Relaxed structures: Pnma Sb2Se3(100) on P63/m Si3N4(10-10)

2 cells of Sb2Se3(100) on 4 of Si3N4(10-10), with [010] along [1-210]; the film is strained by −0.2% and −4.8% in the plane and +2.8% along its normal. The learned potential PET-MAD placed the film on the substrate, for up to three pairs of terminations. DFT then relaxed up to 6 Å on each side of the interface, with the rest of the substrate held and the rest of the film rigid, and the same atoms of each slab alone.

The strained slab of Pnma Sb2Se3(100) alone (32 Sb and 48 Se atoms), relaxed in r2SCAN+rVV10:
80
Lattice="0 7.5971 0 -11.6109 0 0 0 0 38.4" pbc="T T F"
Se -6.781 2.558 7.287
Se -6.783 6.357 7.288
Se -3.675 0.658 8.1
Se -3.676 4.458 8.101
Sb -8.506 0.659 8.189
Sb -8.506 4.459 8.188
Se -10.619 2.557 9.392
Sb -4.961 2.558 9.381
Se -10.615 6.356 9.39
Sb -4.957 6.357 9.385
Sb -1.219 0.659 10.389
Sb -1.219 4.457 10.389
Se -7.543 0.66 10.57
Se -7.543 4.457 10.57
Se -2.761 2.558 11.5
Se -2.763 6.356 11.5
Sb -9.488 2.557 11.718
Sb -9.488 6.355 11.719
Se -11.372 0.658 12.585
Se -11.372 4.458 12.585
Se -5.549 2.56 13.498
Se -5.549 6.359 13.498
Sb -3.71 0.676 14.33
Sb -3.71 4.475 14.33
Se -8.518 0.67 14.491
Se -8.518 4.469 14.491
Se -1.743 2.557 15.468
Se -1.743 6.356 15.468
Sb -7.093 2.57 15.695
Sb -7.093 6.368 15.695
Sb -11.014 0.675 16.481
Sb -11.014 4.473 16.481
Se -4.782 0.68 16.713
Se -4.782 4.479 16.713
Se -9.604 2.574 17.695
Se -9.604 6.372 17.695
Sb -2.801 2.57 17.858
Sb -2.801 6.368 17.858
Se -0.963 0.684 18.671
Se -0.963 4.483 18.671
Se -6.777 2.587 19.655
Se -6.777 6.386 19.655
Sb -8.611 0.672 20.493
Sb -8.611 4.47 20.493
Se -3.813 0.67 20.657
Se -3.813 4.469 20.657
Se -10.584 2.579 21.639
Se -10.584 6.378 21.639
Sb -5.239 2.574 21.855
Sb -5.239 6.372 21.855
Sb -1.291 0.674 22.654
Sb -1.291 4.473 22.654
Se -7.541 0.656 22.875
Se -7.541 4.454 22.875
Se -2.71 2.573 23.861
Se -2.71 6.371 23.861
Sb -9.514 2.568 24.021
Sb -9.514 6.366 24.021
Se -11.347 0.661 24.848
Se -11.347 4.459 24.848
Se -5.549 2.56 25.823
Se -5.549 6.359 25.823
Sb -3.679 0.661 26.694
Sb -3.679 4.459 26.694
Se -8.574 0.66 26.895
Se -8.574 4.458 26.895
Se -1.731 2.557 27.82
Se -1.731 6.355 27.82
Sb -7.029 2.56 28.016
Sb -7.029 6.358 28.016
Sb -10.788 0.663 29.036
Se -4.832 0.655 29.016
Sb -10.788 4.461 29.036
Se -4.832 4.454 29.016
Sb -2.72 2.563 30.203
Sb -2.72 6.361 30.203
Se -9.482 2.56 30.305
Se -9.482 6.359 30.305
Se -0.995 0.662 31.131
Se -0.995 4.461 31.131
